Computed properties of Sr3HfFe2O9 (P4/mmm)

Sr3HfFe2O9 was derived from Sr3TiFe2O9 (P4/mmm; itself a constructed crystal) by replacing Ti by Hf.

How was it computed?
Structure relaxed by r2SCAN in the program VASP. Relaxed separately: PBEsol (VASP) and the machine-learned potential SevenNet-l3i5.

Computing times, on virtual CPUs of a shared Intel Xeon server
Method | k-points | One run
r2SCAN (VASP) | 9×9×3 | not given
r2SCAN (GPAW) | 9×9×3 | 16 min on 8 CPUs
PBEsol (VASP) | 9×9×3 | not given
TM (VASP) | 9×9×3 | not given
HSE06 (VASP) | 5×5×2 | not given
SevenNet-l3i5 | n/a | 1.5 s on 1 CPU
PBEsol+DMFT (w2dynamics) | 10×10×4 | not given
One run is the wall time to compute the 15-atom cell from scratch, at fixed geometry with those k-points, plus any analysis of its bands, orbitals and charges, which differs between methods. DMFT's k-points and times are for primitive cells, which can have fewer atoms, and one run covers its bands and all the iterations of its loop.

r2SCAN tends to overstate a metal's moments. The density of states is a broadened average over interpolated bands, and can be 20% or more from the value at the Fermi level itself. Bulk Sr3HfFe2O9 was computed with parallel spins. At its relaxed geometry under PBEsol, one antiparallel start ends within 15 meV per magnetic atom, so the true order is left open. That test may not hold for r2SCAN, which finds much larger moments.

Where are the atoms?
The crystal is tetragonal, P4/mmm (No. 123), with a = 3.973 Å, c = 11.636 Å. Its sites are O 1c (1/2, 1/2, 0), 2e (0, 1/2, 1/2), 2h (1/2, 1/2, 0.3214), 4i (0, 1/2, 0.1612); Hf 1d (1/2, 1/2, 1/2); Fe 2h (1/2, 1/2, 0.1611); Sr 1a (0, 0, 0), 2g (0, 0, 0.3186).

What is known of its stability?
At 0 K, SevenNet-l3i5 finds it unstable, with imaginary vibration in a supercell of 60 atoms (down to 217i cm⁻¹).

What does the calculation predict?
Property | r2SCAN | PBEsol | SevenNet-l3i5
Formation energy (eV/atom) | −2.738 | −2.527 | n/a
Spin moment per atom (μB) | 0.53 | 0.44 | n/a
Volume per atom (Å³) | 12.24 | 11.94 | 12.85
Bulk modulus (GPa) | n/a | n/a | 138
Density of states within 0.4 eV of E_F (states/eV per atom) | 0.11 | 0.22 | n/a

It has no band gap in r2SCAN, and the states at the Fermi level are mainly Fe d and O p. Dynamical mean-field theory (PBEsol+DMFT in w2dynamics; U = 7.2 eV and J = 0.82 eV on Fe d; a static U of 8 eV on O p) describes the paramagnet at 600 K. Such results depend on U and J, and some true Mott insulators stay metals. The paramagnet is a bad metal, in which d electrons of Fe scatter too strongly to form quasiparticles, so it has no mass enhancement. It has unscreened d moments of up to 3.8 μB.